Relaxed crystal structures

PtTe4 (R-3m), relaxed in r2SCAN+D4:
{"group": "R-3m", "cell": {"a": 4.138, "c": 27.124}, "sites": [["Pt", "3a", 0, 0, 0], ["Te", "6c", 0, 0, 0.384], ["Te", "6c", 0, 0, 0.2027]]}

Pt2Te3 (P63/mmc), relaxed in r2SCAN+D4:
{"group": "P6_3/mmc", "cell": {"a": 4.106, "c": 16.078}, "sites": [["Pt", "4e", 0, 0, 0.1566], ["Te", "2c", "1/3", "2/3", 0.25], ["Te", "4f", "1/3", "2/3", 0.577]]}

Pt2Te3 (P63/mmc), relaxed in LDA:
{"group": "P6_3/mmc", "cell": {"a": 4.08, "c": 15.615}, "sites": [["Pt", "4e", 0, 0, 0.1565], ["Te", "2c", "1/3", "2/3", 0.25], ["Te", "4f", "1/3", "2/3", 0.5751]]}

Pt3Te4 (P-3m1), relaxed in r2SCAN+D4:
{"group": "P-3m1", "cell": {"a": 4.129, "c": 10.892}, "sites": [["Pt", "1a", 0, 0, 0], ["Pt", "2c", 0, 0, 0.2689], ["Te", "2d", "1/3", "2/3", 0.1354], ["Te", "2d", "1/3", "2/3", 0.6131]]}

Pt7Te6 (R-3m), relaxed in r2SCAN+D4:
{"group": "R-3m", "cell": {"a": 3.974, "c": 64.261}, "sites": [["Pt", "3a", 0, 0, 0], ["Pt", "6c", 0, 0, 0.3119], ["Pt", "6c", 0, 0, 0.2305], ["Pt", "6c", 0, 0, 0.4592], ["Te", "6c", 0, 0, 0.3734], ["Te", "6c", 0, 0, 0.0837], ["Te", "6c", 0, 0, 0.1451]]}

Pt3Te2 (C2/m), relaxed in r2SCAN+D4:
{"group": "C2/m", "cell": {"a": 6.361, "b": 4.591, "c": 7.542, "beta": 94.93}, "sites": [["Pt", "2a", 0, 0, 0], ["Pt", "4i", 0.4007, 0, 0.1704], ["Te", "4i", 0.2098, 0, 0.6961]]}
